Relaxed structures: Fm-3m Cs2PtCl6(110) on Fd-3m C(110)

1 cell of Cs2PtCl6(110) on 8 of C(110), with [1-10] along [001]; the film is strained by −0.9% and −0.9% in the plane and +0.9% along its normal. The learned potential PET-MAD placed the film on the substrate, for up to three pairs of terminations. DFT then relaxed up to 6 Å on each side of the interface, with the rest of the substrate held and the rest of the film rigid, and the same atoms of each slab alone.

The interface (176 C, 36 Cl, 12 Cs, 16 H and 6 Pt atoms), relaxed in r2SCAN+rVV10:
246
Lattice="0 7.1176 0 -10.0658 0 0 0 0 50.4" pbc="T T F"
H -7.551 1.197 6.936
H -5.034 1.197 6.936
H -2.518 1.197 6.936
H -0.001 1.197 6.936
H -8.808 3.25 6.937
H -6.292 3.25 6.937
H -3.775 3.25 6.937
H -1.259 3.25 6.937
H -7.551 4.755 6.936
H -5.034 4.755 6.936
H -2.518 4.755 6.936
H -0.001 4.755 6.936
H -8.808 6.809 6.937
H -6.292 6.809 6.937
H -3.775 6.809 6.937
H -1.259 6.809 6.937
C -7.55 1.797 7.848
C -5.033 1.797 7.848
C -2.517 1.797 7.848
C 0 1.797 7.848
C -8.808 2.65 7.848
C -6.291 2.65 7.848
C -3.775 2.65 7.848
C -1.258 2.65 7.848
C -7.55 5.356 7.848
C -5.033 5.356 7.848
C -2.517 5.356 7.848
C 0 5.356 7.848
C -8.808 6.209 7.848
C -6.291 6.209 7.848
C -3.775 6.209 7.848
C -1.258 6.209 7.848
C -8.808 0.003 9.076
C -6.292 0.003 9.076
C -3.775 0.003 9.076
C -1.259 0.003 9.076
C -7.55 0.886 9.077
C -5.033 0.886 9.077
C -2.517 0.886 9.077
C 0 0.886 9.077
C -8.808 3.561 9.076
C -6.292 3.561 9.076
C -3.775 3.561 9.076
C -1.259 3.561 9.076
C -7.55 4.444 9.077
C -5.033 4.444 9.077
C -2.517 4.444 9.077
C 0 4.444 9.077
C -7.549 1.778 10.332
C -5.033 1.778 10.332
C -2.516 1.778 10.332
C 0 1.778 10.332
C -8.808 2.669 10.332
C -6.292 2.669 10.332
C -3.775 2.669 10.332
C -1.259 2.669 10.332
C -7.549 5.337 10.332
C -5.033 5.337 10.332
C -2.516 5.337 10.332
C 0 5.337 10.332
C -8.808 6.228 10.332
C -6.292 6.228 10.332
C -3.775 6.228 10.332
C -1.259 6.228 10.332
C -8.808 0 11.587
C -6.291 0 11.587
C -3.775 0 11.587
C -1.258 0 11.587
C -7.549 0.89 11.587
C -5.033 0.89 11.587
C -2.517 0.89 11.587
C 0 0.89 11.587
C -8.808 3.559 11.587
C -6.291 3.559 11.587
C -3.775 3.559 11.587
C -1.258 3.559 11.587
C -7.549 4.449 11.587
C -5.033 4.449 11.587
C -2.517 4.449 11.587
C 0 4.449 11.587
C -7.549 1.779 12.845
C -5.033 1.779 12.845
C -2.517 1.779 12.845
C 0 1.779 12.845
C -8.808 2.669 12.845
C -6.291 2.669 12.845
C -3.775 2.669 12.845
C -1.258 2.669 12.845
C -7.549 5.338 12.845
C -5.033 5.338 12.845
C -2.517 5.338 12.845
C 0 5.338 12.845
C -8.808 6.228 12.845
C -6.291 6.228 12.845
C -3.775 6.228 12.845
C -1.258 6.228 12.845
C -8.808 0 14.103
C -6.291 0 14.103
C -3.775 0 14.103
C -1.258 0 14.103
C -7.549 0.89 14.103
C -5.033 0.89 14.103
C -2.517 0.89 14.103
C 0 0.89 14.103
C -8.808 3.559 14.103
C -6.291 3.559 14.103
C -3.775 3.559 14.103
C -1.258 3.559 14.103
C -7.549 4.449 14.103
C -5.033 4.449 14.103
C -2.517 4.449 14.103
C 0 4.449 14.103
C -7.549 1.779 15.361
C -5.033 1.779 15.361
C -2.517 1.779 15.361
C 0 1.779 15.361
C -8.808 2.669 15.361
C -6.291 2.669 15.361
C -3.775 2.669 15.361
C -1.258 2.669 15.361
C -7.549 5.338 15.361
C -5.033 5.338 15.361
C -2.517 5.338 15.361
C 0 5.338 15.361
C -8.808 6.228 15.361
C -6.291 6.228 15.361
C -3.775 6.228 15.361
C -1.258 6.228 15.361
C -8.808 0 16.62
C -6.291 0 16.62
C -3.775 0 16.62
C -1.258 0 16.62
C -7.549 0.89 16.62
C -5.033 0.89 16.62
C -2.517 0.89 16.62
C 0 0.89 16.62
C -8.808 3.559 16.62
C -6.291 3.559 16.62
C -3.775 3.559 16.62
C -1.258 3.559 16.62
C -7.549 4.449 16.62
C -5.033 4.449 16.62
C -2.517 4.449 16.62
C 0 4.449 16.62
C -10.064 1.785 17.874
C -7.55 1.781 17.88
C -5.034 1.786 17.876
C -2.515 1.782 17.877
C -8.803 2.668 17.868
C -6.293 2.67 17.877
C -3.773 2.669 17.878
C -1.261 2.667 17.868
C -10.063 5.339 17.879
C -7.552 5.339 17.879
C -5.032 5.343 17.871
C -2.514 5.339 17.878
C -8.805 6.228 17.87
C -6.291 6.225 17.875
C -3.774 6.225 17.873
C -1.259 6.225 17.868
C 0.001 0.868 19.138
C -8.812 0.017 19.153
C -6.285 0.036 19.167
C -3.774 0.034 19.166
C -1.252 0.014 19.153
C -7.548 0.853 19.172
C -5.029 0.86 19.169
C -2.514 0.855 19.171
C -8.806 3.583 19.159
C -6.287 3.595 19.171
C -3.774 3.595 19.172
C -1.256 3.583 19.158
C -10.063 4.434 19.151
C -7.548 4.417 19.176
C -5.031 4.416 19.163
C -2.513 4.418 19.175
C -7.549 1.884 20.249
C -5.031 1.89 20.226
C -2.514 1.885 20.249
C -8.786 2.563 20.231
C -6.285 2.565 20.225
C -3.778 2.567 20.227
C -1.277 2.564 20.231
C -5.033 5.448 20.221
C -8.775 6.139 20.241
C -6.28 6.129 20.218
C -3.786 6.13 20.219
C -1.29 6.136 20.242
C -10.065 1.826 20.293
C -10.064 5.388 20.347
C -7.542 5.454 20.264
C -2.525 5.455 20.264
Cl -0.002 0.81 22.042
Cl -0.001 4.479 22.024
Cs -7.508 2.5 23.848
Cs -2.569 2.5 23.848
Cl -7.734 6.093 23.763
Cl -2.34 6.093 23.758
Pt -0.004 6.086 23.777
Cl -0.007 0.582 25.425
Cl -0.007 4.146 25.445
Cl -5.04 0.774 25.692
Cl -5.04 4.098 25.711
Cs -7.619 5.967 27.333
Cs -2.463 5.967 27.333
Cl -7.378 2.422 27.358
Pt -5.041 2.424 27.357
Cl -2.704 2.422 27.36
Cl -5.042 0.778 29.005
Cl -5.043 4.072 29.003
Cl -0.006 0.511 29.304
Cl -0.007 4.335 29.307
Cs -7.552 2.421 30.966
Cs -2.533 2.421 30.965
Cl -7.736 5.979 30.965
Cl -2.346 5.976 30.965
Pt -0.008 5.982 30.965
Cl -0.01 0.513 32.623
Cl -0.009 4.337 32.625
Cl -5.04 0.776 32.927
Cl -5.039 4.07 32.924
Cl -7.379 2.417 34.585
Pt -5.041 2.423 34.585
Cl -2.703 2.42 34.585
Cs -7.565 5.98 34.585
Cs -2.519 5.98 34.586
Cl -5.042 0.778 36.245
Cl -5.043 4.072 36.243
Cl -0.006 0.511 36.544
Cl -0.007 4.335 36.547
Cs -7.537 2.421 38.193
Cs -2.546 2.423 38.196
Cl -7.735 5.98 38.205
Cl -2.347 5.98 38.205
Pt -0.008 5.983 38.206
Cl -0.01 0.51 39.875
Cl -0.009 4.34 39.876
Cl -5.04 0.766 40.145
Cl -5.04 4.074 40.143
Cl -7.385 2.42 41.808
Pt -5.043 2.421 41.813
Cl -2.703 2.417 41.819
Cs -7.482 5.983 41.791
Cs -2.603 5.98 41.8
Cl -5.048 0.774 43.46
Cl -5.047 4.07 43.458

The strained slab of Fm-3m Cs2PtCl6(110) alone (36 Cl, 12 Cs and 6 Pt atoms), relaxed in r2SCAN+rVV10:
54
Lattice="0 7.1176 0 -10.0658 0 0 0 0 34.56" pbc="T T F"
Cl -0.019 0.517 6.62
Cl -0.02 4.348 6.62
Cs -7.65 2.433 8.271
Cs -2.451 2.435 8.273
Cl -7.745 5.991 8.269
Cl -2.357 5.992 8.274
Pt -0.018 5.991 8.261
Cl -0.016 0.531 9.931
Cl -0.016 4.334 9.932
Cl -5.049 0.791 10.189
Cl -5.05 4.08 10.186
Cl -7.387 2.437 11.852
Pt -5.05 2.437 11.85
Cl -2.712 2.437 11.852
Cs -7.583 5.995 11.857
Cs -2.513 5.994 11.86
Cl -5.049 0.792 13.511
Cl -5.049 4.085 13.509
Cl -0.013 0.525 13.81
Cl -0.014 4.349 13.813
Cs -7.558 2.435 15.472
Cs -2.539 2.435 15.471
Cl -7.742 5.993 15.471
Cl -2.353 5.989 15.471
Pt -0.014 5.996 15.471
Cl -0.016 0.527 17.129
Cl -0.016 4.351 17.131
Cl -5.047 0.79 17.433
Cl -5.046 4.084 17.43
Cl -7.385 2.431 19.091
Pt -5.047 2.437 19.09
Cl -2.709 2.434 19.091
Cs -7.572 5.994 19.091
Cs -2.526 5.994 19.092
Cl -5.049 4.085 20.749
Cl -5.049 0.792 20.751
Cl -0.013 0.525 21.05
Cl -0.014 4.349 21.053
Cs -7.543 2.435 22.699
Cs -2.552 2.437 22.702
Cl -7.741 5.994 22.711
Cl -2.353 5.994 22.711
Pt -0.014 5.997 22.712
Cl -0.016 0.524 24.381
Cl -0.015 4.354 24.382
Cl -5.047 4.088 24.649
Cl -5.046 0.78 24.651
Cl -7.391 2.434 26.314
Pt -5.05 2.435 26.319
Cl -2.709 2.431 26.325
Cs -7.489 5.997 26.297
Cs -2.609 5.994 26.306
Cl -5.054 0.788 27.966
Cl -5.054 4.084 27.964
